Relaxed point defects in Gd2TiO5 (Pnma)

Each is one defect in a periodic cell, named by the atoms that it adds and removes. Nearby atoms may have rearranged, and its site needn't be the most stable one. Unless it was free, the lattice is the bulk crystal's, which may come from another functional.

One interstitial Ar atom (ArGd24O60Ti12), relaxed in r2SCAN with the lattice free:
97
Lattice="10.5674 0 -0.006 0 11.2793 0 10.5609 11.2794 11.2854" pbc="T T T"
O 2.355 0.925 0.442
O 2.355 4.727 0.442
O 2.465 8.466 0.379
Gd 3.833 2.826 0.633
Gd 3.822 6.604 0.623
Gd 3.822 10.327 0.623
O 5.19 4.691 1.19
O 5.194 8.466 1.197
O 5.19 12.24 1.19
Ti 8.658 2.826 1.404
O 8.036 4.696 1.376
O 7.989 8.466 1.417
O 8.036 12.235 1.376
Ti 8.606 6.559 1.458
Ti 8.606 10.372 1.458
O 10.39 2.826 1.791
O 10.3 6.544 2.031
O 10.3 10.387 2.031
Gd 11.735 4.7 2.517
Gd 11.735 12.231 2.517
O 2.517 2.826 2.589
O 2.498 6.594 2.601
Gd 11.767 8.466 2.599
O 2.498 10.338 2.6
O 7.679 6.569 3.086
O 7.679 10.362 3.086
O 7.76 14.105 3.078
Gd 6.394 4.687 3.174
Gd 6.38 8.466 3.188
Gd 6.394 12.245 3.174
O 5.111 14.105 3.93
O 5.093 6.574 3.951
O 5.093 10.357 3.951
O 13.34 4.706 4.314
Ti 13.93 6.592 4.309
O 13.361 8.466 4.328
Ti 13.93 10.34 4.309
O 13.34 12.225 4.314
Ti 13.943 14.105 4.284
O 10.501 4.657 4.466
O 10.535 8.466 4.535
O 10.501 12.274 4.466
Gd 9.15 6.566 4.952
Gd 9.15 10.365 4.952
Gd 9.138 14.105 5.002
O 7.708 8.466 5.181
O 7.673 12.228 5.188
O 7.673 15.982 5.188
O 13.431 6.593 6.133
O 13.431 10.338 6.133
O 13.47 14.105 6.104
Gd 11.997 12.24 6.292
Gd 11.997 15.97 6.292
Gd 11.931 8.466 6.442
O 10.594 10.443 6.766
O 10.639 14.105 6.85
O 10.594 17.768 6.766
Ti 7.226 8.466 7.005
O 7.792 10.352 6.98
Ti 7.192 12.236 7.005
O 7.8 14.105 6.988
Ti 7.192 15.974 7.005
O 7.792 17.859 6.98
O 16.072 8.466 7.359
O 16.024 12.25 7.365
O 16.024 15.96 7.365
Gd 14.761 10.39 8.11
Gd 14.694 14.105 8.139
Gd 14.761 17.82 8.11
O 13.59 8.466 8.235
O 13.374 12.238 8.23
O 13.374 15.973 8.23
Gd 9.395 10.367 8.72
O 18.619 12.227 8.701
O 18.619 15.984 8.701
Gd 9.395 17.844 8.72
O 18.676 19.745 8.719
Gd 9.396 14.105 8.801
O 11.01 19.745 8.761
O 10.728 12.213 9.494
O 10.728 15.997 9.494
Ti 12.558 19.745 9.746
O 13.049 10.347 9.893
Ti 12.459 12.228 9.896
O 13.05 14.105 9.948
Ti 12.459 15.983 9.896
O 13.049 17.863 9.893
O 15.93 10.354 10.106
O 15.923 14.105 10.107
O 15.93 17.857 10.106
Gd 17.29 12.225 10.668
Gd 17.29 15.986 10.668
Gd 17.289 19.745 10.679
O 18.756 14.105 10.855
O 18.746 17.858 10.879
O 18.746 21.632 10.879
Ar 20.893 19.745 11.256
